Relaxed surfaces of MgSnO3 (Pnma)

Miller indices refer to the conventional cell with roughly a = 5.4 Å, b = 7.7 Å, c = 5.2 Å. A slab's termination, or an adsorbate's site, needn't be the most stable one. Unless it was free, the lattice is the bulk crystal's, which may come from another functional.

A (010) slab (8 Mg, 24 O and 8 Sn atoms), relaxed in r2SCAN with the first 14 atoms held:
40
Lattice="5.2585 0 0 0 5.3983 0 0 0 28.3967" pbc="T T F"
Sn 0 0 11.575
Sn 2.629 2.699 11.575
O 0.903 1.742 12.124
O 1.726 4.441 12.124
Mg 2.628 0.233 13.507
O 3.334 2.245 13.507
Mg 0.001 2.933 13.507
O 4.554 4.944 13.507
O 0.903 1.742 14.89
O 1.726 4.441 14.89
Sn 0 0 15.439
Sn 2.629 2.699 15.439
O 3.533 0.957 15.989
O 4.355 3.656 15.989
O 0.862 1.801 7.148
O 1.767 4.5 7.148
Sn 0.132 0.05 7.762
Sn 2.497 2.749 7.762
O 3.689 1.195 8.258
O 4.199 3.894 8.258
Mg 5.152 2.476 9.538
Mg 2.736 5.175 9.538
O 0.77 0.47 9.659
O 1.859 3.169 9.659
O 3.555 0.974 10.98
O 4.333 3.673 10.98
Mg 0.034 2.431 17.299
Mg 2.596 5.13 17.299
O 0.684 0.426 17.382
O 1.945 3.126 17.382
O 3.431 0.752 18.766
O 4.457 3.451 18.766
Sn 2.653 2.617 19.35
Sn 5.235 5.316 19.35
O 0.993 1.544 20.02
O 1.636 4.243 20.02
Mg 2.773 0.261 20.911
Mg 5.115 2.96 20.911
O 3.391 2.108 21.142
O 4.497 4.807 21.142

A (121) slab (16 Mg, 48 O and 16 Sn atoms), relaxed in r2SCAN with the first 30 atoms held:
80
Lattice="7.5362 0 0 -0.1977 10.7937 0 0 0 24.8409" pbc="T T F"
Mg 1.865 0.321 10.955
Mg 5.634 0.322 10.955
O 1.89 9.094 11.048
Sn 0.099 2.906 11.072
Sn 3.867 2.906 11.072
O 5.646 7.513 11.095
Sn 0 8.303 11.072
Sn 3.768 8.303 11.072
Mg 2.1 5.491 11.189
Mg 5.869 5.492 11.188
O 4.033 4.864 11.832
O 1.977 2.903 11.862
O 0.617 6.61 12.022
O 7.116 1.184 12.052
O 4.585 9.818 12.286
O 6.818 4.159 12.555
O 4.484 2 12.789
O 3.25 7.368 12.819
O 2.088 0.28 12.979
O -0.167 9.114 13.009
O 5.757 6.465 13.746
Mg 1.767 8.487 13.652
Mg 5.534 8.486 13.653
Sn 0.198 0.277 13.769
Sn 3.966 0.277 13.769
O 1.977 4.884 13.793
Sn 0.099 5.674 13.769
Sn 3.867 5.674 13.769
Mg 2.2 2.863 13.885
Mg 5.967 2.862 13.886
O 6.889 9.434 7.178
O 1.793 5.987 7.533
O 3.61 2.077 7.617
O 4.027 7.485 7.562
O 0.088 3.555 7.673
Mg 1.976 8.042 8.132
Mg 1.904 2.875 8.225
Mg 5.716 2.945 8.223
Mg 5.691 8.321 8.207
O 1.967 10.12 8.178
Sn 3.94 0.322 8.45
O 5.912 0.969 8.407
Sn 0.062 5.418 8.382
Sn 3.635 5.755 8.406
Sn -0.039 10.783 8.396
O 5.539 5.093 8.494
O -0.03 7.404 9.017
O 3.012 4.069 9.437
O 4.488 9.474 9.437
O 0.993 1.6 9.52
O 2.894 6.843 9.953
O 0.368 4.758 10.246
O 7.103 10.071 10.244
O 5.735 2.954 10.279
O 3.688 0.991 10.38
O 0.377 2.193 14.461
O 5.866 0.23 14.562
O 4.3 3.907 14.597
O 3.499 9.22 14.595
O 0.973 7.135 14.888
O 3.071 1.584 15.32
O 6.915 4.503 15.404
O 0.855 9.909 15.404
O 3.897 6.574 15.824
O 5.864 8.885 16.347
O 5.689 2.215 16.434
Sn 0.124 2.862 16.391
Sn 3.906 3.195 16.445
Sn 0.232 8.222 16.435
Sn 3.805 8.56 16.459
Mg 5.885 0.239 16.618
Mg 2.16 0.309 16.616
Mg 5.712 5.657 16.634
O 1.9 3.858 16.663
Mg 1.891 5.936 16.709
O 0.455 1.106 17.223
O 3.779 10.423 17.168
O 7.376 6.493 17.279
O 2.074 7.991 17.308
O 4.514 4.544 17.663

A (100) slab (8 Mg, 24 O and 8 Sn atoms), relaxed in r2SCAN with the first 16 atoms held:
40
Lattice="5.2585 0 0 0 7.7298 0 0 0 24.332" pbc="T T F"
O 4.554 5.797 10.363
Mg 2.63 1.932 10.583
Sn 0 0 10.816
Sn 0 3.865 10.816
Mg 2.628 5.797 11.05
O 0.705 1.932 11.27
O 3.533 0.55 11.774
O 3.533 3.315 11.774
O 0.903 4.415 12.558
O 0.903 7.18 12.558
O 3.334 5.797 13.062
Mg 5.258 1.932 13.282
Sn 2.629 0 13.516
Sn 2.629 3.865 13.516
Mg 0.001 5.797 13.749
O 1.925 1.932 13.969
O 1.055 4.052 7.087
O 1.055 7.543 7.087
Mg 0.167 5.797 7.423
O 3.465 5.797 7.615
Mg 0.279 1.932 7.961
Sn 2.659 3.975 8.219
Sn 2.659 7.62 8.219
O 2.139 1.932 8.553
O 4.414 0.561 8.973
O 4.414 3.303 8.973
O 1.798 4.355 9.962
O 1.798 7.24 9.962
O 4.427 0.49 14.37
O 4.427 3.375 14.37
O 1.785 4.426 15.359
O 1.785 7.168 15.359
O 4.768 5.797 15.779
Sn 0.03 0.11 16.113
Sn 0.03 3.755 16.113
Mg 2.908 5.797 16.371
O 0.836 1.932 16.717
Mg 2.797 1.932 16.909
O 3.684 0.187 17.245
O 3.684 3.678 17.245

A (101) slab (12 Mg, 36 O and 12 Sn atoms), relaxed in r2SCAN with the first 20 atoms held:
60
Lattice="7.5362 0 0 0 7.7298 0 0 0 24.7219" pbc="T T F"
Mg 1.965 5.797 10.927
Mg 5.731 5.797 10.928
O 0.815 0.55 11.069
O 0.815 3.315 11.069
O 3.447 4.415 11.111
O 3.447 7.18 11.111
Mg 2.298 1.932 11.254
Mg 6.067 1.932 11.253
O 4.231 1.932 12.152
O 5.955 4.415 12.405
O 5.955 7.18 12.405
O 1.113 5.797 12.786
Sn 0.297 0 12.974
Sn 4.065 0 12.974
Sn 0.297 3.865 12.974
Sn 4.065 3.865 12.974
O 7.016 1.932 13.162
O 2.175 0.55 13.542
O 2.175 3.315 13.542
O 3.898 5.797 13.795
O 4.312 0.572 7.321
O 4.312 3.293 7.321
O 7.226 4.445 7.333
O 7.226 7.15 7.333
Mg 5.857 5.797 7.382
Mg 2.746 1.932 7.539
Mg 1.184 5.797 7.466
Mg 5.799 1.932 7.692
O 0.424 1.932 8.268
O 2.085 4.4 8.587
O 2.085 7.194 8.587
O 4.782 5.797 9.028
Sn 0.212 0.071 9.175
Sn 0.212 3.794 9.175
Sn 3.957 3.884 9.203
Sn 3.957 7.71 9.203
O 3.169 1.932 9.492
O 5.85 0.593 9.734
O 5.85 3.272 9.734
O 0.05 5.797 9.996
Mg 5.794 5.797 14.669
O 4.771 0.512 14.8
O 4.771 3.352 14.8
Mg 2.086 5.797 14.769
O 7.332 4.445 14.871
O 7.332 7.149 14.871
Mg 2.286 1.932 15.12
Mg 6.196 1.932 15.062
O 0.513 1.932 16.114
O 2.265 4.262 16.235
O 2.265 7.333 16.235
O 4.741 5.797 16.473
Sn 4.223 0.034 16.679
Sn 4.223 3.831 16.679
Sn 0.282 4 16.765
Sn 0.282 7.595 16.765
O 3.465 1.932 16.891
O 6.03 0.511 17.354
O 6.03 3.354 17.354
O 0.244 5.797 17.623
